Relaxed structures from a DFT study of BH2 adsorbed on Mo(110) precovered with 23.2 B per nm²

They can include metastable forms and reference structures, such as a clean host or a free molecule. Learned potentials proposed many of the starting structures, and made any amorphous part.

A slab (B27H2Mo64), relaxed in rev-vdW-DF2 with the first 32 atoms held:
93
Lattice="10.9074 0 0 -3.6358 10.2836 0 0 0 25" pbc="T T F"
Mo 0 0 6
Mo 2.727 0 6
Mo 5.454 0 6
Mo 8.181 0 6
Mo -0.909 2.571 6
Mo 1.818 2.571 6
Mo 4.545 2.571 6
Mo 7.272 2.571 6
Mo -1.818 5.142 6
Mo 0.909 5.142 6
Mo 3.636 5.142 6
Mo 6.363 5.142 6
Mo -2.727 7.713 6
Mo 0 7.713 6
Mo 2.727 7.713 6
Mo 5.454 7.713 6
Mo 0.909 1.285 8.226
Mo 3.636 1.285 8.226
Mo 6.363 1.285 8.226
Mo 9.089 1.285 8.226
Mo 0 3.856 8.226
Mo 2.727 3.856 8.226
Mo 5.454 3.856 8.226
Mo 8.181 3.856 8.226
Mo -0.909 6.427 8.226
Mo 1.818 6.427 8.226
Mo 4.545 6.427 8.226
Mo 7.272 6.427 8.226
Mo -1.818 8.998 8.226
Mo 0.909 8.998 8.226
Mo 3.636 8.998 8.226
Mo 6.363 8.998 8.226
Mo 4.56 2.595 10.326
Mo 6.351 5.127 10.333
Mo -2.713 7.731 10.31
Mo -0.917 10.271 10.305
Mo 10.884 0.016 10.52
Mo 1.758 2.6 10.465
Mo 7.289 2.559 10.537
Mo -1.765 5.088 10.468
Mo 0.902 5.115 10.542
Mo 3.58 5.181 10.487
Mo 0.063 7.668 10.47
Mo 5.407 7.756 10.463
Mo 1.881 10.251 10.474
Mo 8.181 0.01 10.605
Mo 9.991 2.559 10.603
Mo 2.744 7.724 10.553
Mo 3.644 1.27 12.285
Mo 7.295 6.436 12.296
Mo -1.687 8.942 12.446
Mo 5.337 3.955 12.518
Mo 1.016 1.199 12.823
Mo 6.264 1.386 12.836
Mo 2.788 3.722 12.788
Mo 4.704 6.426 12.821
Mo -1.042 6.463 12.751
Mo 6.466 8.946 12.794
Mo 0.865 9.128 12.789
Mo 0.025 3.834 12.908
Mo 8.064 3.942 12.852
Mo 1.764 6.481 12.858
Mo 3.667 9.027 12.893
Mo 9.103 1.298 12.969
B 2.709 0.096 14.064
B 4.565 2.448 14.069
B 6.51 5.176 14.105
B 8.077 7.746 14.054
B 3.164 5.477 14.28
B -2.653 9.583 14.323
B 4.379 0.692 14.41
B 2.905 1.845 14.413
B 6.318 3.272 14.354
B 8.13 5.968 14.396
B 6.484 6.956 14.396
B 0.405 7.287 14.448
B 10.515 0.266 14.531
B 7.671 2.284 14.544
B 1.447 2.819 14.541
B 1.695 4.613 14.548
B 0.265 5.526 14.546
B 3.403 7.178 14.518
B 5.07 8.002 14.524
B 2.203 9.996 14.529
B 7.468 0.467 14.574
B -0.19 2.085 14.585
B 9.322 3.054 14.589
B -1.371 4.811 14.567
B 1.981 8.159 14.6
B 5.233 9.773 14.582
B -1.044 6.393 15.258
H 1.076 7.829 15.534
H -1.299 6.879 16.319

A slab (B27H2Mo64), relaxed in rev-vdW-DF2 with the first 32 atoms held:
93
Lattice="10.9074 0 0 -3.6358 10.2836 0 0 0 25" pbc="T T F"
Mo 0 0 6
Mo 2.727 0 6
Mo 5.454 0 6
Mo 8.181 0 6
Mo -0.909 2.571 6
Mo 1.818 2.571 6
Mo 4.545 2.571 6
Mo 7.272 2.571 6
Mo -1.818 5.142 6
Mo 0.909 5.142 6
Mo 3.636 5.142 6
Mo 6.363 5.142 6
Mo -2.727 7.713 6
Mo 0 7.713 6
Mo 2.727 7.713 6
Mo 5.454 7.713 6
Mo 0.909 1.285 8.226
Mo 3.636 1.285 8.226
Mo 6.363 1.285 8.226
Mo 9.089 1.285 8.226
Mo 0 3.856 8.226
Mo 2.727 3.856 8.226
Mo 5.454 3.856 8.226
Mo 8.181 3.856 8.226
Mo -0.909 6.427 8.226
Mo 1.818 6.427 8.226
Mo 4.545 6.427 8.226
Mo 7.272 6.427 8.226
Mo -1.818 8.998 8.226
Mo 0.909 8.998 8.226
Mo 3.636 8.998 8.226
Mo 6.363 8.998 8.226
Mo 4.556 2.592 10.323
Mo 6.346 5.125 10.323
Mo -2.71 7.727 10.322
Mo -0.917 10.262 10.321
Mo 10.89 0.012 10.528
Mo 1.751 2.596 10.47
Mo 7.282 2.564 10.533
Mo -1.77 5.091 10.47
Mo 0.888 5.118 10.529
Mo 3.582 5.18 10.47
Mo 0.055 7.674 10.478
Mo 2.743 7.741 10.529
Mo 5.408 7.768 10.47
Mo 1.881 10.255 10.47
Mo 8.191 0.014 10.608
Mo 9.989 2.557 10.608
Mo 3.635 1.281 12.29
Mo 7.276 6.429 12.29
Mo 5.285 3.976 12.527
Mo -1.688 8.907 12.502
Mo 1.851 6.404 12.741
Mo 1.012 1.185 12.83
Mo 6.26 1.386 12.815
Mo 2.744 3.682 12.772
Mo 8.052 3.919 12.815
Mo -1.051 6.429 12.81
Mo 4.715 6.47 12.772
Mo 6.492 8.935 12.831
Mo 0.86 9.132 12.81
Mo -0.023 3.832 12.905
Mo 3.652 9.028 12.904
Mo 9.088 1.287 12.977
B 2.707 0.111 14.077
B 4.564 2.451 14.075
B 6.483 5.164 14.074
B 8.07 7.694 14.077
B 0.514 7.35 14.246
B 6.296 3.261 14.336
B 3.199 5.451 14.251
B -2.662 9.595 14.344
B 4.382 0.7 14.41
B 2.895 1.859 14.414
B 8.072 5.92 14.41
B 6.484 6.935 14.413
B 10.513 0.279 14.541
B 7.662 2.295 14.541
B 1.433 2.845 14.539
B -1.434 4.856 14.512
B 0.26 5.657 14.485
B 5.066 7.984 14.539
B 2.025 8.153 14.485
B 2.216 10.017 14.512
B 7.468 0.474 14.581
B -0.193 2.103 14.584
B 9.314 3.085 14.581
B 1.668 4.684 14.577
B 3.412 7.15 14.577
B 5.225 9.765 14.584
B 3.001 5.591 15.919
H 3.904 4.952 16.41
H 2.228 6.139 16.644

A slab (B27H2Mo64), relaxed in rev-vdW-DF2 with the first 32 atoms held:
93
Lattice="10.9074 0 0 -3.6358 10.2836 0 0 0 25" pbc="T T F"
Mo 0 0 6
Mo 2.727 0 6
Mo 5.454 0 6
Mo 8.181 0 6
Mo -0.909 2.571 6
Mo 1.818 2.571 6
Mo 4.545 2.571 6
Mo 7.272 2.571 6
Mo -1.818 5.142 6
Mo 0.909 5.142 6
Mo 3.636 5.142 6
Mo 6.363 5.142 6
Mo -2.727 7.713 6
Mo 0 7.713 6
Mo 2.727 7.713 6
Mo 5.454 7.713 6
Mo 0.909 1.285 8.226
Mo 3.636 1.285 8.226
Mo 6.363 1.285 8.226
Mo 9.089 1.285 8.226
Mo 0 3.856 8.226
Mo 2.727 3.856 8.226
Mo 5.454 3.856 8.226
Mo 8.181 3.856 8.226
Mo -0.909 6.427 8.226
Mo 1.818 6.427 8.226
Mo 4.545 6.427 8.226
Mo 7.272 6.427 8.226
Mo -1.818 8.998 8.226
Mo 0.909 8.998 8.226
Mo 3.636 8.998 8.226
Mo 6.363 8.998 8.226
Mo 4.556 2.592 10.323
Mo 6.346 5.125 10.323
Mo -2.709 7.727 10.322
Mo -0.917 10.263 10.322
Mo 10.891 0.012 10.529
Mo 1.751 2.596 10.47
Mo 7.282 2.564 10.533
Mo -1.77 5.091 10.469
Mo 0.888 5.118 10.529
Mo 3.582 5.18 10.47
Mo 0.055 7.674 10.478
Mo 2.742 7.741 10.529
Mo 5.408 7.768 10.47
Mo 1.882 10.255 10.47
Mo 8.191 0.014 10.608
Mo 9.989 2.557 10.607
Mo 3.635 1.281 12.291
Mo 7.276 6.429 12.291
Mo 5.285 3.976 12.527
Mo -1.688 8.906 12.502
Mo 1.85 6.404 12.741
Mo 1.012 1.185 12.831
Mo 6.261 1.386 12.815
Mo 2.744 3.682 12.771
Mo 8.052 3.919 12.815
Mo -1.051 6.429 12.81
Mo 4.716 6.47 12.771
Mo 6.492 8.935 12.831
Mo 0.86 9.132 12.81
Mo -0.023 3.832 12.904
Mo 3.651 9.028 12.905
Mo 9.088 1.287 12.977
B 2.707 0.111 14.077
B 4.565 2.451 14.075
B 6.483 5.163 14.075
B 8.069 7.694 14.077
B 3.199 5.451 14.249
B 0.514 7.35 14.246
B 6.297 3.261 14.336
B -2.661 9.595 14.344
B 4.382 0.701 14.41
B 2.895 1.859 14.414
B 8.072 5.919 14.411
B 6.484 6.935 14.413
B 10.514 0.279 14.541
B 7.662 2.295 14.541
B 1.433 2.846 14.539
B -1.433 4.856 14.512
B 0.261 5.657 14.484
B 5.067 7.984 14.539
B 2.025 8.153 14.485
B 2.216 10.018 14.512
B 7.468 0.474 14.581
B -0.192 2.103 14.584
B 9.314 3.085 14.581
B 1.668 4.684 14.576
B 3.412 7.15 14.576
B 5.225 9.765 14.584
B 3.002 5.592 15.917
H 3.904 4.954 16.409
H 2.227 6.14 16.641

A slab (B27H2Mo64), relaxed in rev-vdW-DF2 with the first 32 atoms held:
93
Lattice="10.9074 0 0 -3.6358 10.2836 0 0 0 25" pbc="T T F"
Mo 0 0 6
Mo 2.727 0 6
Mo 5.454 0 6
Mo 8.181 0 6
Mo -0.909 2.571 6
Mo 1.818 2.571 6
Mo 4.545 2.571 6
Mo 7.272 2.571 6
Mo -1.818 5.142 6
Mo 0.909 5.142 6
Mo 3.636 5.142 6
Mo 6.363 5.142 6
Mo -2.727 7.713 6
Mo 0 7.713 6
Mo 2.727 7.713 6
Mo 5.454 7.713 6
Mo 0.909 1.285 8.226
Mo 3.636 1.285 8.226
Mo 6.363 1.285 8.226
Mo 9.089 1.285 8.226
Mo 0 3.856 8.226
Mo 2.727 3.856 8.226
Mo 5.454 3.856 8.226
Mo 8.181 3.856 8.226
Mo -0.909 6.427 8.226
Mo 1.818 6.427 8.226
Mo 4.545 6.427 8.226
Mo 7.272 6.427 8.226
Mo -1.818 8.998 8.226
Mo 0.909 8.998 8.226
Mo 3.636 8.998 8.226
Mo 6.363 8.998 8.226
Mo 4.556 2.592 10.318
Mo 6.346 5.125 10.317
Mo -2.712 7.73 10.319
Mo -0.92 10.264 10.319
Mo 10.89 0.013 10.528
Mo 1.754 2.603 10.471
Mo 7.286 2.561 10.526
Mo -1.766 5.092 10.476
Mo 0.889 5.119 10.537
Mo 3.582 5.18 10.48
Mo 0.049 7.678 10.482
Mo 2.742 7.739 10.537
Mo 5.402 7.762 10.471
Mo 1.883 10.252 10.476
Mo 8.188 0.014 10.596
Mo 9.988 2.56 10.596
Mo 3.63 1.288 12.275
Mo 7.267 6.432 12.275
Mo 5.328 3.945 12.494
Mo -1.687 8.906 12.501
Mo 1.813 6.431 12.684
Mo 1.003 1.195 12.82
Mo 6.261 1.392 12.839
Mo 2.792 3.729 12.834
Mo 8.047 3.917 12.838
Mo -1.064 6.433 12.826
Mo 4.687 6.409 12.834
Mo 6.48 8.94 12.821
Mo 0.852 9.143 12.826
Mo 9.101 1.278 12.935
Mo -0.003 3.846 12.89
Mo 3.645 9.005 12.889
B 2.701 0.12 14.067
B 4.56 2.465 14.072
B 6.468 5.163 14.072
B 8.059 7.697 14.067
B 3.116 5.51 14.269
B 0.506 7.355 14.262
B -2.67 9.601 14.337
B 4.377 0.716 14.389
B 2.885 1.868 14.388
B 6.255 3.29 14.398
B 8.056 5.919 14.389
B 6.472 6.941 14.388
B 10.508 0.283 14.538
B 7.685 2.279 14.535
B 1.413 2.843 14.51
B 1.614 4.687 14.529
B -1.439 4.851 14.495
B 0.235 5.663 14.524
B 3.391 7.2 14.529
B 5.062 8.004 14.51
B 2.011 8.175 14.524
B 2.218 10.023 14.495
B 7.474 0.481 14.581
B -0.206 2.103 14.571
B 9.309 3.077 14.582
B 5.22 9.777 14.571
B 6.914 2.828 16.039
H 6.232 2.028 16.624
H 7.438 3.74 16.62
